Relaxed crystal structures

ZnSb2 (P-3m1), relaxed in r2SCAN+D4:
{"group": "P-3m1", "cell": {"a": 4.42, "c": 10.672}, "sites": [["Sb", "2c", 0, 0, 0.1324], ["Zn", "2d", "1/3", "2/3", 0.1757], ["Sb", "2d", "1/3", "2/3", 0.4336]]}

HgSb2 (I4122), relaxed in r2SCAN+D4:
{"group": "I4_122", "cell": {"a": 8.599, "c": 5.165}, "sites": [["Hg", "4b", 0, 0, 0.5], ["Sb", "8f", 0.0428, 0.25, 0.125]]}

LiZn3Sb5 (P-43m), relaxed in r2SCAN+D4:
{"group": "P-43m", "cell": {"a": 6.263}, "sites": [["Sb", "1a", 0, 0, 0], ["Li", "1b", 0.5, 0.5, 0.5], ["Zn", "3c", 0, 0.5, 0.5], ["Sb", "4e", 0.2576, 0.2576, 0.2576]]}

Ge3Sb4 (P-43m), relaxed in r2SCAN+D4:
{"group": "P-43m", "cell": {"a": 5.887}, "sites": [["Ge", "3c", 0, 0.5, 0.5], ["Sb", "4e", 0.2183, 0.2183, 0.2183]]}

ZnGeSb2 (R3m), relaxed in r2SCAN+D4:
{"group": "R3m", "cell": {"a": 4.323, "c": 20.978}, "sites": [["Zn", "3a", 0, 0, 0], ["Sb", "3a", 0, 0, 0.1282], ["Ge", "3a", 0, 0, 0.5144], ["Sb", "3a", 0, 0, 0.6389]]}

ZnSiSb2 (R3m), relaxed in r2SCAN+D4:
{"group": "R3m", "cell": {"a": 4.276, "c": 20.763}, "sites": [["Zn", "3a", 0, 0, 0], ["Sb", "3a", 0, 0, 0.1294], ["Si", "3a", 0, 0, 0.5142], ["Sb", "3a", 0, 0, 0.6362]]}

CdSb (R-3m), relaxed in r2SCAN+D4:
{"group": "R-3m", "cell": {"a": 4.83, "c": 19.522}, "sites": [["Sb", "6c", 0, 0, 0.0736], ["Cd", "6c", 0, 0, 0.2437]]}

ZnSb (R-3m), relaxed in r2SCAN+D4:
{"group": "R-3m", "cell": {"a": 4.48, "c": 19.045}, "sites": [["Sb", "6c", 0, 0, 0.076], ["Zn", "6c", 0, 0, 0.2413]]}

TiSb2 (I4/mcm), relaxed in r2SCAN+D4:
{"group": "I4/mcm", "cell": {"a": 6.671, "c": 5.777}, "sites": [["Ti", "4a", 0, 0, 0.25], ["Sb", "8h", 0.1519, 0.6519, 0]]}
